Relaxed structures: Al0.8125Ga0.1875N/Al0.9375Ga0.0625N on AlN(0001)

Each layer is strained to the substrate's lattice, and an alloy is one quasirandom cell.

A superlattice of the two layers (Al44Ga4N48), relaxed in r2SCAN:
96
Lattice="6.204 0 0 -3.102 5.3728 0 0 0 30.0522" pbc="T T T"
N -0.001 1.791 0.65
N 3.102 1.791 0.645
N -1.551 4.477 0.648
N 1.551 4.477 0.649
Al 1.552 0.896 1.242
Al 4.651 0.895 1.243
Al 0 3.582 1.245
Al 3.101 3.58 1.243
N 1.553 0.896 3.137
N 4.65 0.896 3.141
N 0 3.582 3.145
N 3.101 3.579 3.141
Al 0.001 1.788 3.732
Al 3.1 1.79 3.743
Al -1.553 4.479 3.732
Al 1.552 4.478 3.736
N 0.002 1.752 5.625
N -1.584 4.498 5.625
N 1.582 4.495 5.633
N 3.099 1.789 5.652
Al 1.548 0.894 6.25
Al 4.655 0.897 6.241
Al 3.105 3.582 6.241
Ga -0.004 3.58 6.261
N 4.689 0.917 8.137
N 3.138 3.602 8.137
N 1.517 0.876 8.159
N -0.033 3.563 8.221
Al 0.002 1.784 8.797
Ga 3.103 1.791 8.791
Al -1.556 4.483 8.797
Ga 1.559 4.482 8.801
N 0 1.787 10.704
N -1.554 4.479 10.704
N 3.103 1.792 10.757
N 1.554 4.479 10.763
Al 1.546 0.893 11.318
Al 4.658 0.899 11.329
Al -0.006 3.579 11.311
Al 3.108 3.585 11.329
N 1.549 0.894 13.218
N 4.655 0.898 13.225
N -0.003 3.581 13.214
N 3.105 3.583 13.225
Al 0.001 1.792 13.817
Al 3.102 1.791 13.815
Al -1.55 4.478 13.819
Al 1.55 4.477 13.812
N 0.001 1.792 15.712
N 3.101 1.791 15.714
N -1.55 4.478 15.716
N 1.551 4.477 15.712
Al 1.55 0.896 16.309
Al 4.654 0.896 16.306
Al 0.001 3.581 16.309
Al 3.102 3.582 16.31
N 1.549 0.897 18.205
N 4.655 0.897 18.204
N 0 3.579 18.205
N 3.102 3.582 18.212
Al 0 1.791 18.808
Al 3.102 1.787 18.798
Al -1.548 4.479 18.798
Al 1.548 4.479 18.798
N 0 1.791 20.715
N 3.102 1.751 20.693
N -1.516 4.497 20.693
N 1.516 4.497 20.693
Al 1.55 0.896 21.312
Al 4.653 0.896 21.311
Al 0 3.581 21.312
Ga 3.102 3.582 21.317
N 1.551 0.895 23.214
N 4.652 0.895 23.214
N 0 3.582 23.214
N 3.102 3.582 23.275
Al 0 1.791 23.812
Al 3.102 1.784 23.824
Al -1.545 4.481 23.824
Al 1.544 4.481 23.824
N 0 1.791 25.713
N 3.102 1.787 25.721
N -1.548 4.479 25.721
N 1.548 4.479 25.72
Al 1.55 0.896 26.315
Al 4.654 0.896 26.314
Al 0 3.581 26.315
Al 3.102 3.582 26.307
N 1.55 0.896 28.211
N 4.653 0.895 28.211
N 0 3.581 28.211
N 3.101 3.582 28.207
Al 0 1.791 28.807
Al 3.102 1.791 28.801
Al -1.552 4.477 28.804
Al 1.551 4.477 28.803
